Relaxed structures: amorphous Zr52Sr33La15 oxynitride with 43% N

A learned potential made each cell by melting and quenching, and DFT then relaxed it at 0 K.

A cell of the glass, with its volume free (La7N25O33Sr14Zr23), relaxed in r2SCAN+rVV10:
102
Lattice="11.8491 0 0 0 11.8491 0 0 0 11.8491" pbc="T T T"
O 6.66 2.502 0.047
N 9.79 1.116 0.141
N 10.874 4.384 0.216
N 2.228 9.251 0.176
O 4.115 0.222 0.431
N 5.258 9.259 0.449
Zr 11.722 6.12 0.783
Zr 10.945 2.521 1.083
La 5.304 4.052 1.141
Sr 3.414 7.095 1.123
Sr 9.575 9.855 1.258
O 7.637 5.175 1.478
Sr 2.501 2.073 1.664
La 6.695 7.372 1.68
N 11.805 10.587 1.766
La 7.835 1.106 1.91
O 3.307 4.471 2.012
O 1.239 7.296 2.101
Zr 1.467 9.472 2.096
Zr 4.844 10.374 2.236
O 9.336 2.963 2.434
O 0.288 2.11 2.614
O 10.867 6.085 2.821
N 8.469 8.328 2.835
O 2.97 10.633 2.951
N 6.328 2.749 3.208
O 9.125 11.44 3.241
Zr 7.658 4.313 3.343
N 6.074 11.635 3.285
N 5.3 8.747 3.47
N 6.058 5.785 3.63
Sr 11.432 11.809 3.859
Zr 0.499 6.877 3.954
O 3.335 1.874 4.123
Zr 9.1 6.924 4.212
Zr 5.352 1.406 4.319
Sr 11.077 3.684 4.33
Sr 3.725 4.614 4.293
O 1.094 8.783 4.383
La 7.64 10.131 4.363
O 1.273 5.279 4.826
N 8.872 4.933 4.867
Zr 5.7 7.304 4.926
Sr 3.258 9.543 5.178
O 10.782 7.148 5.326
O 0.483 1.722 5.479
N 7.715 7.701 5.635
Zr 2.43 1.673 5.933
N 3.867 6.833 5.99
N 5.835 1.478 6.286
O 3.182 3.427 6.473
O 3.017 11.672 6.514
O 5.45 9.134 6.616
Sr 0.068 8.481 6.844
O 11.56 11.122 6.797
N 8.103 10.671 7.002
Sr 8.169 1.537 7.157
La 1.905 5.295 7.175
N 10.585 3.383 7.337
La 9.612 5.664 7.264
Zr 11.394 1.549 7.399
Zr 7.547 8.754 7.374
La 5.243 11.487 7.635
Sr 5.169 3.406 7.827
Zr 4.244 7.722 7.773
N 2.642 9.125 7.872
O 1.446 1.478 8.054
N 9.513 8.314 8.094
Zr 1.636 10.889 8.146
O 5.631 5.832 8.223
O 0.024 6.247 8.152
Zr 9.972 10.503 8.222
N 10.011 0.673 8.749
O 3.053 6.454 8.98
O 4.406 1.522 9.147
O 6.215 8.385 9.088
O 0.047 9.893 9.083
O 2.231 3.809 9.15
O 7.128 1.336 9.347
N 8.479 5.917 9.598
Sr 11.742 4.179 9.797
Zr 6.472 6.47 9.888
O 5.262 10.871 9.894
N 2.305 11.579 9.925
Zr 2.489 1.855 9.97
Sr 1.238 7.89 9.971
Zr 9.356 7.841 10.114
N 9.049 10.124 10.253
Zr 8.72 0.38 10.443
Zr 3.193 5.045 10.527
Zr 5.662 1.116 10.86
Zr 6.69 9.775 10.915
Zr 3.569 10.472 11.163
Sr 0.109 11.389 11.222
O 3.75 2.99 11.279
N 5.075 5.812 11.319
O 7.649 7.916 11.329
O 0.944 1.984 11.382
Sr 8.505 4.117 11.439
O 10.906 7.544 11.414
N 1.619 5.822 11.467
N 7.093 11.62 11.767

A cell of the glass, with its volume free (La6N24O32Sr15Zr22), relaxed in r2SCAN+rVV10:
99
Lattice="11.7034 0 0 0 11.7034 0 0 0 11.7034" pbc="T T T"
N 9.115 6.929 0.379
N 2.747 10.557 0.474
Zr 9.958 11.549 0.492
N 6.849 3.729 0.651
O 0.385 7.569 0.683
N 2.893 1.678 0.805
N 3.539 7.501 0.919
O 5.856 0.607 0.968
Zr 8.539 5.015 0.964
N 3.759 4.329 1.304
Zr 5.466 8.014 1.383
Sr 11.056 2.799 1.472
Zr 2.407 5.888 1.487
Zr 7.45 1.853 1.606
Zr 10.063 8.418 1.608
O 11.079 10.213 1.695
Zr 4.134 11.587 1.724
N 9.258 0.988 2.109
La 1.653 8.993 2.204
O 1.119 4.168 2.331
Zr 5.621 4.365 2.351
N 6.227 6.338 2.448
O 8.319 8.961 2.422
O 4.999 9.761 2.46
O 9.625 4.704 2.7
Zr 2.741 2.647 2.758
N 6.814 2.849 3.296
Zr 11.547 5.674 3.342
N 10.715 7.543 3.343
N 1.839 6.603 3.426
N 3.753 0.838 3.483
Sr 7.105 10.521 3.676
Sr 10.871 11.644 3.72
O 4.005 3.768 3.931
Sr 8.274 7.109 3.932
O 1.308 10.474 3.938
N 1.223 1.822 4.059
La 5.006 7.429 4.613
Zr 2.38 0.165 4.898
La 8.495 3.699 4.931
N 11.51 4.729 5.164
Sr 5.405 1.917 5.26
La 2.451 5.006 5.319
Sr 0.226 8.682 5.349
O 6.52 5.688 5.401
N 6.627 8.679 5.405
N 9.996 1.952 5.56
O 7.199 0.227 5.697
Zr 0.255 2.445 5.745
O 10.126 10.548 5.794
O 2.58 9.368 6.125
Zr 9.06 0.381 6.442
O 3.812 0.356 6.542
N 4.031 6.336 6.518
O 8.971 5.316 6.64
O 10.167 7.708 6.673
N 1.276 0.758 6.782
O 7.004 3.296 6.828
Zr 10.91 5.82 6.858
O 4.129 3.28 7.009
O 1.519 3.446 7.017
Zr 5.605 4.776 6.958
O 1.199 6.665 6.978
Sr 5.801 10.511 7.092
La 7.796 7.454 7.179
Zr 2.93 7.743 7.482
Zr 2.354 10.69 7.825
Zr 2.753 1.928 7.857
Sr 10.423 9.552 8.304
N 9.448 0.344 8.443
O 3.957 9.398 8.366
O 6.46 5.709 8.506
O 11.067 4.772 8.597
O 1.079 9.346 8.6
O 7.714 9.356 8.707
Sr 8.477 4.425 8.814
Sr 1.879 4.941 8.797
O 6.217 0.078 9.245
N 2.919 0.259 9.326
O 3.033 6.938 9.324
O 9.163 6.962 9.272
Sr 10.952 2.194 9.489
O 1.699 2.585 9.726
Zr 8.102 11.291 9.707
O 4.229 3.758 9.965
Sr 4.829 10.222 10.375
Sr 5.888 2.066 10.503
Sr 4.982 6.066 10.45
Zr 8.156 8.182 10.618
La 10.964 6.05 10.74
Sr 1.98 8.478 10.723
N 9.225 9.894 11.027
Zr 1.865 0.451 11.164
O 8.28 0.986 11.191
N 6.186 8.2 11.219
Zr 2.854 3.441 11.32
O 1.61 5.089 11.324
N 9.828 4.159 11.389
N 11.554 0.848 11.455

A cell of the glass, with its volume free (La7N25O33Sr14Zr23), relaxed in r2SCAN+rVV10:
102
Lattice="11.929 0 0 0 11.929 0 0 0 11.929" pbc="T T T"
N 1.961 0.807 0.072
N 3.918 3.437 0.333
N 7.053 10.662 0.294
O 4.983 0.793 0.393
O 10.662 11.409 0.373
N 6.97 7.378 0.521
Zr 8.04 8.992 1.028
Zr 0.254 0.414 1.092
Sr 11.097 7.207 1.092
O 11.506 2.325 1.222
Zr 7.274 5.354 1.301
O 2.65 6.216 1.332
Zr 3.355 1.547 1.407
N 9.298 5.496 1.449
N 3.962 10.162 1.374
La 4.829 7.961 1.519
Sr 9.12 1.283 1.711
O 7.326 3.076 1.694
Zr 5.708 11.287 1.715
Zr 3.618 4.591 2.012
N 5.336 5.711 2.134
O 1.098 8.717 2.232
O 2.244 2.999 2.571
O 9.372 8.45 2.554
O 0.861 11.5 2.829
N 11.879 5.248 2.914
O 6.891 9.585 2.932
Zr 2.701 10.261 2.965
N 3.728 0.366 3.078
Zr 0.149 3.275 3.118
Zr 1.798 7.014 3.239
N 6.578 0.619 3.443
Zr 9.763 5.125 3.391
Sr 11.107 9.817 3.511
Zr 6.797 2.763 3.616
O 4.931 3.429 3.583
N 3.537 8.291 3.553
O 9.617 11.764 3.6
N 10.002 3.038 3.739
O 7.369 4.91 3.806
O 3.148 5.498 4.092
Zr 5.436 5.681 4.309
Zr 8.134 7.997 4.304
Zr 7.88 11.2 4.412
Zr 4.678 0.112 4.887
N 9.391 6.532 4.944
O 0.85 2.675 4.957
N 0.886 7.223 5.03
La 3.088 3.293 5.071
Sr 1.127 0.283 5.165
Zr 4.529 8.938 5.213
N 3.192 10.585 5.159
N 6.249 7.398 5.268
O 7.545 2.678 5.536
Zr 9.607 1.977 5.596
N 8.879 9.373 5.583
N 6.025 10.549 5.74
O 11.859 10.087 5.879
O 4.269 1.55 6.211
N 5.03 5.02 6.24
N 8.495 0.105 6.251
Sr 8.065 4.902 6.364
Zr 2.156 6.452 6.37
La 10.877 7.702 6.411
N 11.189 1.005 6.658
N 3.743 7.864 6.824
Zr 10.331 11.089 6.806
O 9.88 3.485 6.881
O 1.99 4.462 6.876
Zr 7.359 9.932 7.185
Zr 5.43 6.804 7.26
Sr 6.548 1.283 7.439
Sr 1.973 9.591 7.508
La 0.169 3.045 7.615
N 0.912 7.192 7.814
O 6.714 8.285 8.24
Sr 3.919 3.806 8.307
N 10.265 10.172 8.623
O 9.869 6.989 8.736
O 6.964 11.127 8.728
O 1.959 2.249 9.041
O 5.593 5.738 9.014
O 5.244 2.041 9.347
Zr 0.725 6.149 9.536
O 3.116 10.453 9.505
O 11.617 4.379 9.833
Zr 10.557 8.515 9.783
O 2.489 5.251 9.94
La 3.349 0.712 9.953
Sr 7.709 6.796 10.065
Sr 5.469 9.73 10.157
Sr 8.88 11.455 10.475
N 0.263 7.69 10.776
La 4.428 5.761 11.007
O 4.131 7.95 11.138
O 8.579 1.814 11.18
Sr 1.447 3.336 11.231
O 7.218 4.71 11.295
O 9.273 8.664 11.288
La 6.371 2.458 11.364
Sr 9.767 3.843 11.407
Sr 2.157 9.225 11.496

A cell of the glass, with its volume free (La6N24O31Sr14Zr22), relaxed in r2SCAN+rVV10:
97
Lattice="11.5171 0 0 0 11.5171 0 0 0 11.5171" pbc="T T T"
Zr 3.398 4.249 0.296
Sr 9.407 5.544 0.254
O 2.222 0.775 0.422
Zr 0.449 1.986 0.429
O 10.686 8.083 0.369
O 10.332 3.279 0.802
O 1.565 6.084 0.89
Sr 6.51 3.295 0.986
Zr 5.845 9.933 1.036
N 5.101 5.377 1.058
O 8.135 1.503 1.166
O 10.366 10.864 1.184
O 1.958 9.025 1.421
Zr 9.063 9 1.503
N 5.297 0.339 1.582
N 8.177 7.165 1.781
Zr 0.587 7.496 1.911
Zr 6.2 6.862 2.101
O 2.811 3.611 2.194
N 4.84 8.61 2.308
N 7.483 10.157 2.315
O 10.739 6.108 2.425
Zr 9.475 2.402 2.524
N 0.093 1.673 2.555
La 0.649 4.333 2.681
Zr 7.039 0.595 2.87
Sr 2.953 1.302 2.891
O 10.522 9.018 3.25
Zr 2.989 9.055 3.216
Zr 11.011 11.164 3.233
O 7.345 2.7 3.302
N 2.061 7.257 3.505
O 1.58 10.752 3.454
Sr 3.991 5.343 3.552
O 9.232 0.713 3.681
O 9.827 3.882 3.794
La 9.081 6.194 4.117
N 6.444 6.289 4.067
Sr 6.379 9.223 4.306
O 6.47 0.032 4.707
O 4.477 3.136 4.858
N 1.193 4.474 4.934
O 3.733 10.174 4.887
Sr 11.15 2.339 5.384
La 6.884 3.742 5.356
Zr 1.47 6.549 5.434
N 11.167 11.074 5.441
N 10.83 6.814 5.645
Zr 1.789 10.886 5.583
N 2.169 1.443 5.739
Zr 10.565 8.907 5.685
O 8.52 9.106 5.709
O 1.346 8.72 5.837
Zr 2.745 3.485 5.857
O 3.474 5.794 5.886
Sr 4.694 0.864 6.039
N 8.755 4.849 6.663
La 7.916 11.354 6.665
O 6.739 1.957 6.845
Sr 6.048 7.516 6.81
Zr 10.784 5.219 7.225
O 0.051 3.328 7.534
N 1.395 6.346 7.661
O 10.955 9.188 7.708
O 2.119 10.567 7.735
O 3.335 3.707 7.771
O 6.066 10.107 7.827
Sr 11.252 0.036 8.027
Zr 3.62 5.846 8.035
Zr 1.691 8.407 7.973
N 5.743 5.514 8.189
N 3.751 8.123 8.284
Zr 8.009 5.458 8.541
Zr 4.163 10.347 8.624
O 8.992 11.468 8.63
Sr 5.495 2.923 8.802
N 7.66 7.542 8.802
Sr 1.883 2.267 8.88
N 3.989 0.828 9.03
N 10.071 5.871 9.105
La 9.943 8.204 9.509
Zr 6.693 9.015 9.759
O 1.122 8.371 9.908
N 3.559 5.556 10.132
Sr 0.926 5.708 10.101
O 11.346 0.869 10.374
N 7.366 4.624 10.418
Zr 5.715 5.861 10.431
N 4.781 10.165 10.602
La 8.982 0.35 10.92
Zr 4.117 0.762 11.146
O 1.456 3.455 11.054
N 8.085 9.632 11.074
N 4.578 2.743 11.17
O 5.889 7.755 11.213
Sr 3.344 7.884 11.245
Sr 0.811 10.257 11.363

A cell of the glass, with its volume free (La7N25O34Sr15Zr23), relaxed in r2SCAN+rVV10:
104
Lattice="11.9295 0 0 0 11.9295 0 0 0 11.9295" pbc="T T T"
N 4.245 5.534 0.185
Zr 5.456 7.252 0.282
Zr 0.626 11.019 0.266
O 7.664 9.781 0.424
O 3.992 8.579 0.564
Sr 0.302 4.037 0.817
O 7.249 1.028 0.855
N 4.396 2.24 0.929
O 10.842 11.628 0.922
O 10.151 5.659 1.005
Zr 11.113 7.579 1.122
O 0.698 9.261 1.187
N 1.946 0.371 1.418
O 0.841 6.364 1.392
Zr 4.519 4.181 1.837
Sr 8.911 2.625 1.908
N 6.528 3.809 2.007
La 7.941 5.965 2.035
Zr 5.703 1.072 2.222
O 2.336 3.745 2.242
N 6.363 7.728 2.236
O 5.418 10.946 2.23
Zr 7.05 9.664 2.322
Sr 3.139 9.945 2.395
O 10.038 7.953 2.691
Zr 2.495 1.844 2.866
O 11.101 3.522 2.897
Sr 10.728 10.403 3.139
O 9.805 1.171 3.475
Sr 2.186 5.911 3.471
N 4.314 1.725 3.69
O 4.435 4.97 3.815
O 3.34 7.954 3.768
O 6.978 1.213 3.864
Sr 10.714 5.757 3.882
N 8.231 10.359 3.899
O 8.116 5.225 4.205
O 1.128 1.706 4.392
La 6.274 3.447 4.531
Zr 11.119 2.315 4.582
Zr 8.523 0.276 4.821
O 0.385 9.511 4.836
Sr 5.403 6.976 4.922
O 3.032 10.697 4.853
Zr 2.508 8.735 5.373
Sr 5.154 11.844 5.386
O 10.753 4.012 5.689
N 10.764 0.526 5.792
N 1.259 6.911 5.9
O 10.056 7.095 5.874
La 1.202 11.774 5.918
O 7.968 2.747 6.126
Zr 11.642 8.242 6.342
Sr 8.327 8.967 6.264
La 8.737 5.082 6.439
O 6.176 4.767 6.637
N 3.779 7.937 6.75
N 7.848 11.494 6.701
Sr 3.704 4.137 7.007
N 5.123 1.832 7.059
O 6.441 7.921 7.138
O 1.389 9.635 7.224
O 1.504 3.157 7.501
Sr 0.106 5.052 7.512
O 10.38 9.52 7.476
Zr 6.775 2.884 7.8
La 10.049 11.771 7.861
Zr 2.208 7.365 8.09
N 4.943 10.899 8.127
Zr 4.947 8.837 8.241
N 1.958 0.439 8.327
Zr 4.055 0.848 8.518
N 0.076 7.439 8.544
Zr 6.98 11.577 8.505
N 8.386 4.296 8.731
Sr 6.47 6.041 8.852
N 2.728 5.631 9.027
Zr 0.885 2.254 9.108
O 8.829 7.446 9.094
Zr 1.78 10.4 9.126
N 7.837 1.481 9.159
N 5.199 3.777 9.347
Zr 10.678 8.649 9.366
N 3.037 8.775 9.394
O 10.989 1.268 9.451
N 8.26 10.34 9.516
Zr 9.493 2.781 9.601
O 11.331 3.902 9.591
O 11.901 10.275 10.106
N 5.864 8.236 10.22
N 4.809 0.842 10.416
Zr 3.576 4.396 10.36
La 9.533 5.715 10.634
Zr 7.879 8.625 10.585
N 2.147 2.759 10.671
O 2.426 11.155 10.989
Sr 4.82 10.359 11.146
La 6.405 2.59 11.214
N 10.156 8.052 11.315
O 9.031 3.13 11.468
Sr 2.204 7.445 11.509
Sr 8.917 11.759 11.526
Zr 3.115 1.216 11.642
O 7.431 6.467 11.588

A cell of the glass, with its volume free (La6N24O31Sr14Zr22), relaxed in r2SCAN+rVV10:
97
Lattice="11.6998 0 0 0 11.6998 0 0 0 11.6998" pbc="T T T"
O 8.112 7.321 0.322
N 0.641 4.893 0.368
N 4.662 0.683 0.588
N 1.506 11.583 0.649
O 7.361 4.419 0.654
Zr 0.88 9.584 0.917
Zr 6.428 6.098 0.995
N 0.062 7.516 0.998
Sr 9.229 0.124 1.086
O 7.163 10.437 1.055
N 5.194 8.15 1.235
Zr 9.812 8.181 1.3
Sr 6.148 2.588 1.519
O 4.835 5.101 1.916
N 9.722 6.043 1.991
N 10.874 2.002 2.213
Zr 0.047 5.684 2.193
N 11 10.004 2.239
Sr 4.069 10.718 2.235
O 2.267 9.213 2.31
La 3.35 7.092 2.509
Zr 6.776 8.931 2.48
O 8.046 1.767 2.739
La 0.729 0.481 3.037
O 6.872 6.65 3.066
N 8.756 8.473 3.084
Zr 9.572 2.942 3.366
N 1.253 6.697 3.689
Zr 8.996 6.364 3.806
N 6.089 10.186 3.839
O 1.993 2.374 3.953
O 5.425 2.676 3.987
N 10.818 4.853 4.16
Zr 10.186 9.516 4.199
La 5.747 5.054 4.39
N 3.396 11.576 4.529
O 7.956 4.635 4.57
Sr 7.262 0.566 4.69
Zr 3.723 1.857 4.676
N 4.127 7.955 4.816
Sr 1.655 9.169 4.757
O 11.68 10.887 4.949
O 9.879 2.108 5.162
O 8.881 10.586 5.231
Zr 0.219 6.194 5.295
N 10.258 7.603 5.263
Zr 4.628 10.002 5.332
Sr 0.408 3.139 5.521
O 2.176 5.051 6.232
Sr 7.639 8.947 6.411
O 3.818 2.346 6.654
Sr 8.802 3.783 6.681
Sr 10.243 0.034 6.789
O 5.509 5.625 6.839
La 3.524 7.038 6.783
N 5.865 10.526 6.917
N 3.042 9.757 6.988
O 0.934 7.68 7.061
O 10.917 4.948 7.153
Sr 2.229 0.492 7.336
O 8.415 1.479 7.707
Zr 2.851 3.896 7.781
La 10.223 7.329 7.833
N 1.152 2.813 7.926
O 7.832 6.813 8.314
O 0.473 10.821 8.26
Sr 5.716 1.847 8.418
Zr 1.581 9.09 8.391
N 9.505 9.508 8.478
Zr 4.594 10.13 8.476
Zr 6.277 5.348 8.763
O 7.526 3.809 8.874
Zr 0.054 4.315 8.865
O 4.601 4.017 8.983
O 3.452 8.283 9.106
O 1.901 5.21 9.21
N 3.941 0.176 9.274
Zr 8.8 1.89 9.592
O 10.97 6.189 9.718
Zr 10.772 10.327 9.828
O 10.289 3.346 9.931
La 7.821 8.52 10.096
N 5.742 9.575 10.173
O 10.23 0.586 10.331
N 0.706 8.95 10.329
N 5.725 6.361 10.565
N 7.3 1.186 10.722
O 2.43 2.515 10.923
Zr 4.522 7.952 10.946
Zr 0.882 6.69 11.006
Zr 3.014 0.7 11.11
Sr 3.46 4.573 11.213
Zr 6.102 11.362 11.288
Sr 9.375 5.129 11.35
O 9.669 9.555 11.398
Sr 0.18 2.36 11.671
O 2.846 6.968 11.673
